Relaxed structures: I-42d CuBSe2(110) on Pa-3 RuSe2(100)

3 cells of CuBSe2(110) on 3 of RuSe2(100), with [1-11] along [010]; the film is strained by +3.9% and −5.0% in the plane and −0.1% along its normal. The learned potential PET-MAD placed the film on the substrate, for up to three pairs of terminations. DFT then relaxed up to 6 Å on each side of the interface, with the rest of the substrate held and the rest of the film rigid, and the same atoms of each slab alone.

The interface (30 B, 30 Cu, 48 Ru and 156 Se atoms), relaxed in r2SCAN+rVV10:
264
Lattice="5.9569 0 0 0 17.8706 0 0 0 56" pbc="T T F"
Se 5.226 0.703 7.227
Se 3.707 3.687 7.225
Se 5.226 6.66 7.227
Se 3.707 9.644 7.225
Se 5.226 12.617 7.227
Se 3.707 15.601 7.225
Ru 5.888 2.888 8.047
Ru 3.046 5.866 8.049
Ru 5.888 8.845 8.047
Ru 3.046 11.823 8.049
Ru 5.888 14.801 8.047
Ru 3.046 17.78 8.049
Se 2.259 2.216 8.557
Se 0.719 5.192 8.558
Se 2.259 8.173 8.557
Se 0.719 11.149 8.558
Se 2.259 14.13 8.557
Se 0.719 17.106 8.558
Se 5.238 2.257 10.193
Se 3.7 5.235 10.193
Se 5.238 8.213 10.193
Se 3.7 11.192 10.193
Se 5.238 14.17 10.193
Se 3.7 17.149 10.193
Ru 0.002 0.006 10.887
Ru 2.982 2.984 10.887
Ru 0.002 5.963 10.887
Ru 2.982 8.941 10.887
Ru 0.002 11.92 10.887
Ru 2.982 14.898 10.887
Se 2.253 0.734 11.605
Se 0.727 3.71 11.604
Se 2.253 6.691 11.605
Se 0.727 9.667 11.604
Se 2.253 12.647 11.605
Se 0.727 15.624 11.604
Se 5.243 0.714 13.158
Se 3.692 3.692 13.158
Se 5.243 6.671 13.158
Se 3.692 9.649 13.158
Se 5.243 12.628 13.158
Se 3.692 15.606 13.158
Ru 2.978 0 13.872
Ru 0 2.978 13.872
Ru 2.978 5.957 13.872
Ru 0 8.935 13.872
Ru 2.978 11.914 13.872
Ru 0 14.892 13.872
Se 2.264 2.264 14.586
Se 0.714 5.243 14.586
Se 2.264 8.221 14.586
Se 0.714 11.2 14.586
Se 2.264 14.178 14.586
Se 0.714 17.157 14.586
Se 5.243 2.264 16.136
Se 3.692 5.243 16.136
Se 5.243 8.221 16.136
Se 3.692 11.2 16.136
Se 5.243 14.178 16.136
Se 3.692 17.157 16.136
Ru 0 0 16.85
Ru 2.978 2.978 16.85
Ru 0 5.957 16.85
Ru 2.978 8.935 16.85
Ru 0 11.914 16.85
Ru 2.978 14.892 16.85
Se 2.264 0.714 17.564
Se 0.714 3.692 17.564
Se 2.264 6.671 17.564
Se 0.714 9.649 17.564
Se 2.264 12.628 17.564
Se 0.714 15.606 17.564
Se 5.243 0.714 19.115
Se 3.692 3.692 19.115
Se 5.243 6.671 19.115
Se 3.692 9.649 19.115
Se 5.243 12.628 19.115
Se 3.692 15.606 19.115
Ru 2.978 0 19.829
Ru 0 2.978 19.829
Ru 2.978 5.957 19.829
Ru 0 8.935 19.829
Ru 2.978 11.914 19.829
Ru 0 14.892 19.829
Se 2.264 2.264 20.543
Se 0.714 5.243 20.543
Se 2.264 8.221 20.543
Se 0.714 11.2 20.543
Se 2.264 14.178 20.543
Se 0.714 17.157 20.543
Se 5.243 2.264 22.093
Se 3.692 5.243 22.093
Se 5.243 8.221 22.093
Se 3.692 11.2 22.093
Se 5.243 14.178 22.093
Se 3.692 17.157 22.093
Ru 0 0 22.807
Ru 2.978 2.978 22.807
Ru 0 5.957 22.807
Ru 2.978 8.935 22.807
Ru 0 11.914 22.807
Ru 2.978 14.892 22.807
Se 2.264 0.714 23.521
Se 0.714 3.692 23.521
Se 2.264 6.671 23.521
Se 0.714 9.649 23.521
Se 2.264 12.628 23.521
Se 0.714 15.606 23.521
Se 3.727 3.68 25.043
Se 5.284 6.687 25.043
Se 5.223 0.709 25.081
Se 3.734 9.658 25.055
Se 5.26 12.626 25.078
Se 3.674 15.593 25.075
Ru 3.044 5.943 25.735
Ru 0.026 2.97 25.809
Ru 0.056 8.941 25.776
Ru 3.011 11.922 25.812
Ru 5.931 14.88 25.786
Ru 2.944 17.858 25.805
Se 0.805 5.231 26.437
Se 2.289 2.249 26.491
Se 2.339 8.23 26.465
Se 0.758 11.195 26.544
Se 2.237 14.157 26.523
Se 0.658 17.145 26.526
Se 3.865 5.191 27.961
Se 5.35 8.197 28.04
Se 3.812 11.182 28.041
Se 5.258 2.208 28.103
Se 5.153 14.104 28.064
Se 3.589 17.077 28.054
Ru 0.207 5.923 28.591
Ru 3.09 8.928 28.642
Ru 3.054 2.924 28.665
Ru 5.822 17.795 28.739
Ru 0.111 11.82 28.836
Ru 2.838 14.864 28.766
Se 2.508 6.689 29.302
Se 2.05 0.728 29.437
Se 1.02 3.813 29.369
Se 0.521 15.543 29.428
Se 0.837 9.579 29.458
Se 2.412 12.59 29.56
Cu 2.64 3.887 31.131
Se 3.629 9.755 31.104
Se 2.712 15.761 31.207
B 3.449 11.775 31.303
B 2.563 17.77 31.271
Se 4.449 0.625 31.404
Se 4.985 3.884 31.447
Se 5.482 12.501 31.369
Cu 1.497 8.648 31.565
Cu 0.397 14.863 31.696
Se 1.359 6.247 31.947
B 5.492 5.526 32.296
Se 1.226 0.603 32.987
Se 2.564 12.501 33.028
Cu 0.525 2.918 33.096
B 5.235 17.811 33.117
Cu 4.476 9.067 33.176
B 0.626 11.883 33.173
Se 4.359 6.732 33.312
Cu 2.783 14.828 33.368
Se 0.716 9.801 33.487
Se 5.049 15.735 33.459
B 2.523 5.938 33.608
Se 2.628 3.88 33.675
Se 4.059 0.859 34.877
Se 5.767 12.788 34.928
Cu 3.592 11.945 35.136
B 3.73 2.903 35.193
Cu 5.494 5.908 35.208
Se 1.648 6.891 35.168
B 1.666 8.972 35.188
B 5.771 14.888 35.188
Cu 1.903 0.01 35.272
Se 5.644 3.59 35.315
Se 3.612 9.592 35.341
Se 1.75 15.517 35.36
Se 2.682 3.61 36.881
Se 0.697 9.567 36.881
Se 4.668 15.524 36.881
Cu 2.67 5.951 37.01
Cu 0.685 11.908 37.01
Cu 4.656 17.865 37.01
B 0.74 2.994 37.051
B 4.712 8.951 37.051
B 2.726 14.908 37.051
Se 0.837 0.9 37.227
Se 4.808 6.856 37.227
Se 2.822 12.813 37.227
Se 5.799 3.879 38.723
Se 3.813 9.836 38.723
Se 1.828 15.793 38.723
B 1.733 0.016 38.903
Cu 3.664 2.969 38.943
B 5.704 5.973 38.903
Cu 1.679 8.926 38.943
B 3.718 11.93 38.903
Cu 5.65 14.883 38.943
Se 3.676 0.629 39.07
Se 1.691 6.586 39.07
Se 5.662 12.543 39.07
Se 0.697 0.631 40.605
Se 4.668 6.588 40.605
Se 2.682 12.545 40.605
Cu 0.685 2.973 40.734
Cu 4.656 8.929 40.734
Cu 2.67 14.886 40.734
B 4.712 0.016 40.775
B 2.726 5.973 40.775
B 0.74 11.93 40.775
Se 2.822 3.878 40.951
Se 0.837 9.835 40.951
Se 4.808 15.792 40.951
Se 3.813 0.901 42.447
Se 1.828 6.857 42.447
Se 5.799 12.814 42.447
B 3.718 2.995 42.627
B 1.733 8.951 42.627
B 5.704 14.908 42.627
Cu 5.65 5.948 42.667
Cu 3.664 11.905 42.667
Cu 1.679 17.861 42.667
Se 5.662 3.607 42.794
Se 3.676 9.564 42.794
Se 1.691 15.521 42.794
Cu 4.697 0.009 44.427
Se 2.678 3.617 44.363
Cu 2.711 5.966 44.427
Se 0.693 9.574 44.363
Cu 0.726 11.922 44.427
Se 4.664 15.531 44.363
B 0.733 2.986 44.486
B 4.704 8.943 44.486
B 2.719 14.899 44.486
Se 0.88 0.899 44.667
Se 4.851 6.856 44.667
Se 2.866 12.813 44.667
Se 5.759 3.873 46.129
Se 3.773 9.83 46.129
Se 1.788 15.787 46.129
B 1.834 0.005 46.337
B 5.806 5.962 46.337
B 3.82 11.919 46.337
Se 3.762 0.695 46.523
Se 1.776 6.652 46.523
Se 5.748 12.609 46.523
Cu 3.524 3.173 46.632
Cu 1.539 9.13 46.632
Cu 5.51 15.087 46.632
Cu 1.041 2.786 47.747
B 2.977 5.593 47.75
Cu 5.012 8.743 47.747
B 0.991 11.55 47.75
Cu 3.027 14.7 47.747
B 4.963 17.507 47.75
Se 0.825 0.475 48.076
Se 4.796 6.432 48.076
Se 2.811 12.389 48.076
Se 2.731 3.974 48.752
Se 0.745 9.931 48.752
Se 4.717 15.888 48.752

The strained slab of I-42d CuBSe2(110) alone (30 B, 30 Cu and 60 Se atoms), relaxed in r2SCAN+rVV10:
120
Lattice="5.9569 0 0 0 17.8706 0 0 0 32" pbc="T T F"
Se 5.813 3.983 7.035
Se 3.828 9.939 7.037
Se 1.842 15.897 7.037
Se 3.93 0.441 7.784
Se 1.945 6.397 7.784
Se 5.916 12.355 7.784
Cu 4.152 2.771 8.07
B 0.135 5.535 8.146
Cu 2.167 8.727 8.071
B 4.106 11.493 8.146
Cu 0.182 14.684 8.071
B 2.121 17.45 8.146
Cu 0.669 3.244 9.155
Cu 4.641 9.2 9.156
Cu 2.656 15.157 9.156
Se 0.909 0.718 9.309
Se 4.881 6.674 9.31
Se 2.895 12.631 9.309
B 4.956 0.015 9.516
B 2.971 5.971 9.516
B 0.985 11.928 9.516
Se 2.93 3.876 9.707
Se 0.944 9.833 9.707
Se 4.916 15.79 9.707
Se 3.989 0.889 11.18
Se 2.004 6.846 11.18
Se 0.018 12.803 11.18
B 3.848 2.974 11.355
Cu 5.82 5.954 11.395
B 1.863 8.931 11.355
Cu 3.834 11.911 11.395
B 5.834 14.888 11.355
Cu 1.848 17.868 11.395
Se 5.796 3.606 11.472
Se 3.811 9.563 11.472
Se 1.825 15.52 11.472
Se 2.825 3.61 13.046
Se 0.839 9.567 13.046
Se 4.81 15.524 13.046
B 0.883 2.995 13.216
Cu 2.813 5.951 13.175
B 4.854 8.952 13.216
Cu 0.828 11.908 13.175
B 2.869 14.908 13.216
Cu 4.799 17.865 13.175
Se 0.98 0.9 13.392
Se 4.951 6.857 13.392
Se 2.965 12.813 13.392
Se 5.942 3.879 14.887
Se 3.956 9.836 14.887
Se 1.97 15.793 14.887
B 1.875 0.016 15.067
Cu 3.807 2.97 15.108
B 5.847 5.973 15.067
Cu 1.821 8.927 15.108
B 3.861 11.93 15.067
Cu 5.793 14.883 15.108
Se 3.819 0.629 15.235
Se 1.833 6.586 15.235
Se 5.804 12.543 15.235
Se 0.839 0.632 16.77
Se 4.81 6.588 16.77
Se 2.825 12.545 16.77
B 4.854 0.016 16.94
Cu 0.828 2.973 16.899
B 2.869 5.973 16.94
Cu 4.799 8.93 16.899
B 0.883 11.93 16.94
Cu 2.813 14.886 16.899
Se 2.965 3.878 17.116
Se 0.98 9.835 17.116
Se 4.951 15.792 17.116
Se 3.956 0.901 18.612
Se 1.97 6.858 18.612
Se 5.942 12.815 18.612
B 3.861 2.995 18.791
Cu 5.793 5.948 18.832
B 1.875 8.952 18.791
Cu 3.807 11.905 18.832
B 5.847 14.909 18.791
Cu 1.821 17.862 18.832
Se 5.804 3.607 18.959
Se 3.819 9.564 18.959
Se 1.833 15.521 18.959
Se 2.821 3.617 20.527
Se 0.835 9.574 20.527
Se 4.807 15.531 20.527
Cu 4.84 0.009 20.592
Cu 2.854 5.966 20.592
Cu 0.868 11.923 20.592
B 0.876 2.986 20.651
B 4.847 8.943 20.651
B 2.861 14.9 20.651
Se 1.023 0.899 20.832
Se 4.994 6.856 20.832
Se 3.008 12.813 20.832
Se 5.902 3.873 22.294
Se 3.916 9.83 22.294
Se 1.93 15.787 22.294
B 1.977 0.006 22.502
B 5.948 5.963 22.502
B 3.963 11.919 22.502
Se 3.905 0.695 22.688
Se 1.919 6.652 22.688
Se 5.89 12.609 22.688
Cu 3.667 3.173 22.796
Cu 1.682 9.13 22.796
Cu 5.653 15.087 22.796
Cu 1.184 2.786 23.912
B 3.12 5.593 23.915
Cu 5.155 8.743 23.912
B 1.134 11.55 23.915
Cu 3.169 14.7 23.912
B 5.105 17.507 23.915
Se 0.968 0.475 24.24
Se 4.939 6.432 24.24
Se 2.953 12.389 24.24
Se 2.874 3.974 24.916
Se 0.888 9.931 24.916
Se 4.859 15.888 24.916
